Relaxed structures from a DFT study of Al on Ta's site in a stack of monoclinic HfO2(001) between TaN(001) electrodes

They can include metastable forms and reference structures, such as a clean host or a free molecule. Learned potentials proposed many of the starting structures, and made any amorphous part.

A periodic cell (Hf60N65O120Ta65), relaxed in r2SCAN:
310
Lattice="11.465 0 0 0.1213 11.555 0 -0.4724 -0.1275 27.6599" pbc="T T T"
Ta 8.724 2.416 0.027
Ta 5.24 8.331 0.037
Ta 2.72 10.309 0.025
N 9.098 11.513 0.038
Ta 11.066 0.289 0.094
Ta 1.748 3.151 0.068
Ta 5.884 3.825 0.102
Ta 10.22 4.712 0.11
Ta 7.698 6.771 0.078
Ta 0.88 7.243 0.118
Ta 9.387 9.159 0.115
N 0.256 9.866 0.065
N 8.063 4.492 0.167
Ta 3.176 5.816 0.168
N 2.976 8.03 0.216
Ta 6.175 1.702 1.962
Ta 10.626 2.766 2.018
Ta 4.565 10.791 1.988
N 11.324 0.651 2.135
Ta 2.108 0.805 2.1
N 8.404 2.075 2.147
Ta 3.575 3.771 2.136
Ta 5.769 6.487 2.061
Ta 10.002 7.307 2.056
Ta 7.271 8.877 2.138
N 6.879 11.123 2.127
Ta 9.173 0.005 2.168
N 1.414 3.074 2.171
N 5.961 4.029 2.218
N 10.364 5.054 2.217
Ta 1.091 5.362 2.159
N 3.827 5.907 2.204
N 7.96 6.648 2.245
N 4.993 8.607 2.178
Ta 0.141 9.941 2.2
N 2.398 10.118 2.162
N 4.072 1.509 2.264
Ta 8.2 4.304 2.347
N 0.635 7.734 2.28
Ta 2.762 7.765 2.263
N 9.44 9.433 2.303
N 4.638 10.674 4.199
Ta 11.126 0.374 4.256
N 1.855 1.039 4.301
N 6.353 1.741 4.259
Ta 8.523 2.252 4.325
N 10.769 2.605 4.326
Ta 1.709 3.186 4.316
N 3.864 3.603 4.303
Ta 6.165 3.908 4.335
Ta 10.135 4.609 4.286
N 8.016 5.029 4.335
N 0.847 5.202 4.286
Ta 3.186 5.741 4.253
N 5.518 6.288 4.342
N 9.966 7.281 4.307
Ta 5.245 8.485 4.328
N 7.441 9.212 4.296
N 0.436 9.68 4.33
Ta 2.496 10.462 4.316
N 8.847 0.071 4.393
Ta 4.158 1.342 4.447
Ta 7.647 7.027 4.37
N 2.952 8.083 4.391
Ta 9.701 9.544 4.434
Ta 0.77 7.419 4.481
Ta 6.705 11.124 4.512
Ta 8.181 4.285 6.282
N 1.505 3.181 6.438
N 10.329 4.945 6.39
Ta 1.203 5.349 6.412
N 3.445 5.651 6.405
N 4.839 8.592 6.399
Ta 7.11 8.837 6.439
N 11.318 0.755 6.467
Ta 2.179 1.037 6.497
N 8.416 2.095 6.488
Ta 3.834 3.386 6.505
N 5.971 4.123 6.487
N 7.866 6.712 6.475
Ta 10.248 7.049 6.455
N 9.452 9.239 6.492
Ta 0.107 10.122 6.455
N 2.402 10.332 6.475
Ta 4.615 10.842 6.47
Ta 9.114 0.016 6.614
Ta 6.186 1.831 6.59
Ta 10.603 2.758 6.634
Ta 5.595 6.382 6.572
Ta 2.748 7.81 6.559
N 0.629 8.116 6.553
N 6.998 11.122 6.631
N 4.168 1.313 7.378
N 8.096 4.557 8.475
Ta 10.149 4.832 8.549
N 9.902 7.102 8.548
Ta 0.673 7.184 8.496
Ta 5.025 8.298 8.496
Ta 11.048 0.779 8.62
Ta 1.973 3.162 8.586
N 3.906 3.813 8.632
Ta 5.931 3.98 8.63
N 1.257 5.186 8.627
Ta 3.367 5.976 8.557
Ta 7.596 6.745 8.591
N 7.244 8.776 8.617
Ta 9.671 9.317 8.604
N 0.122 10.034 8.622
N 4.357 10.374 8.565
Ta 2.127 10.514 8.578
N 1.802 0.975 8.665
Ta 8.704 2.422 8.706
Ta 7.414 10.817 8.692
N 10.94 2.903 8.845
N 2.638 8.177 8.755
N 9.037 0.287 8.864
N 6.498 1.927 8.927
N 5.556 6.153 8.937
Ta 4.887 0.677 9.095
O 10.214 5.092 10.545
O 0.54 7.348 10.649
O 5.022 8.202 10.594
O 9.664 8.793 10.648
O 1.77 10.2 10.642
O -0.014 1.27 10.737
O 2.383 3.098 10.662
O 6.354 4.197 10.742
O 3.25 6.143 10.729
O 6.921 10.65 10.668
O 7.663 6.725 10.834
Hf 2.361 8.166 10.817
O 4.414 11.468 10.935
Hf 10.58 3.126 11.084
Hf 5.76 6.173 11.15
Hf 3.441 1.603 11.537
Hf 10.085 6.918 11.521
Hf 7.234 2.591 11.699
Hf 8.54 10.005 11.721
Hf 5.193 9.831 11.769
Hf 0.578 11.315 11.916
Hf 2.556 4.681 11.958
O 5.241 2.163 12.18
O 0.574 4.353 12.25
O 9.992 11.215 12.19
O 3.361 9.007 12.367
O 9.225 2.782 12.645
O 2.234 0.444 12.782
O 4.533 5.021 12.751
O 7.559 0.702 13.024
O 6.896 9.646 12.959
O 9.775 5.474 13.131
O 5.683 7.26 13.059
O 3.004 2.947 13.196
O 9.11 8.326 13.154
O 0.852 9.697 13.188
O 6.938 3.646 13.45
O 2.246 5.988 13.54
O -0.023 1.162 13.578
O 4.699 10.71 13.615
Hf 9.427 0.898 13.957
Hf 4.943 3.255 14.008
Hf 0.209 5.529 13.97
Hf 2.742 10.076 14.045
Hf 7.269 7.88 14.134
Hf 8.673 4.254 14.349
Hf 4.104 6.502 14.346
Hf 10.935 8.733 14.319
Hf 1.664 1.876 14.466
Hf 6.453 11.254 14.464
O 9.911 10.574 14.713
O 0.79 3.681 14.847
O 7.741 6.045 14.799
O 5.446 1.497 14.885
O 3.27 8.323 14.863
O 9.515 2.522 15.344
O 2.625 0.208 15.416
O 4.995 4.858 15.37
O 0.39 7.144 15.361
O 7.273 9.481 15.44
O 7.989 0.478 15.682
O 3.431 2.784 15.734
O 10.302 5.059 15.676
O 5.771 7.405 15.708
O 1.235 9.672 15.686
O 9.786 8.43 16.114
O 7.542 3.89 16.192
O 3.016 6.172 16.188
O 0.673 1.573 16.29
O 5.36 10.868 16.273
Hf 11.213 3.381 16.63
Hf 6.635 5.687 16.631
Hf 2.091 7.984 16.599
Hf 8.999 10.312 16.594
Hf 4.306 1.112 16.671
Hf 8.03 2.116 17.044
Hf 10.357 6.69 17.014
Hf 1.292 11.295 17.038
Hf 3.468 4.412 17.062
Hf 5.817 9.044 17.06
O 10.73 11.052 17.348
O 8.359 6.354 17.443
O 6.046 1.756 17.516
O 1.478 4.062 17.477
O 3.815 8.696 17.451
O 3.035 0.061 18.031
O 9.922 2.353 18.019
O 5.369 4.68 18.035
O 0.783 6.975 17.966
O 7.705 9.301 17.98
O 1.535 9.433 18.249
O 8.332 0.219 18.262
O 10.661 4.806 18.294
O 6.109 7.134 18.344
O 3.782 2.533 18.377
O 9.989 7.674 18.843
O 0.78 0.761 18.937
O 7.673 3.153 18.9
O 3.101 5.457 18.876
O 5.439 10.086 18.889
Hf 10.237 0.473 19.219
Hf 3.43 9.743 19.22
Hf 5.668 2.824 19.327
Hf 1.087 5.129 19.274
Hf 7.996 7.397 19.256
Hf 0.266 8.402 19.604
Hf 7.167 10.803 19.614
Hf 2.49 1.551 19.732
Hf 9.425 3.8 19.686
Hf 4.834 6.097 19.714
O 10.615 10.11 19.846
O 8.505 5.605 20.122
O 3.979 7.94 20.086
O 6.222 1.087 20.211
O 1.579 3.373 20.187
O 7.998 9.097 20.51
O 1.181 6.765 20.554
O 3.531 11.405 20.625
O 10.3 2.109 20.664
O 5.735 4.432 20.697
O 1.96 9.329 20.772
O 8.729 0.077 20.859
O 11.012 4.697 20.916
O 6.548 6.965 21.022
O 4.206 2.419 21.058
O 3.659 5.743 21.503
O 10.671 8.074 21.506
O 6.121 10.526 21.5
O 1.494 1.263 21.554
O 8.303 3.421 21.636
Hf 9.695 9.824 21.745
Hf 2.766 7.589 21.794
Hf 0.436 3.017 21.937
Hf 7.437 5.232 21.923
Hf 5.126 0.788 22.027
Hf 2.118 10.937 22.149
Hf 6.447 8.712 22.172
O 0.034 10.753 22.202
Hf 8.734 1.543 22.268
Hf 10.89 6.255 22.432
Hf 4.255 4.107 22.487
O 4.524 8.159 22.761
O 2.277 3.377 23.033
O 8.925 5.994 23.017
O 8.304 8.875 23.002
O 6.851 1.348 23.069
O 1.507 6.63 23.19
O 3.976 11.211 23.234
O 5.954 5.041 23.297
O 2.29 9.075 23.281
O 10.452 1.975 23.352
O -0.018 4.446 23.404
O 9.18 11.241 23.43
O 4.571 2.224 23.705
O 1.545 0.385 24.059
O 6.144 9.438 24.097
Hf -0.273 11.401 24.139
O 3.615 5.047 24.324
O 10.848 7.083 24.302
Hf 4.093 9.385 24.438
Hf 1.624 4.942 24.529
Hf 2.744 1.819 24.649
O -0.244 9.594 24.698
Hf 7.93 10.113 24.66
Hf 1.104 8.193 24.794
Hf 6.125 1.883 25.192
Hf 5.305 5.815 25.315
Hf 10.162 2.762 25.444
Hf 9.197 6.704 25.363
O 8.188 2.311 25.518
O 1.277 3.055 25.487
O 6.605 -0.107 25.568
O 7.201 6.447 25.566
O 4.526 7.759 25.562
O 5.702 3.831 25.729
O 9.793 4.745 25.656
O 8.885 8.783 25.689
O 2.419 9.558 25.685
O 10.481 0.681 25.781
O 1.573 6.448 25.886
N 6.058 1.693 27.428
N 4.333 10.473 27.374
N 10.489 2.533 27.513
N 5.042 5.965 27.523
N 9.529 6.856 27.499
N 6.782 8.873 27.521
N 1.511 0.738 27.582
Ta 3.798 1.199 27.552
N 3.333 3.452 27.594
Ta 6.287 11.118 27.628
N 0.517 4.974 27.654
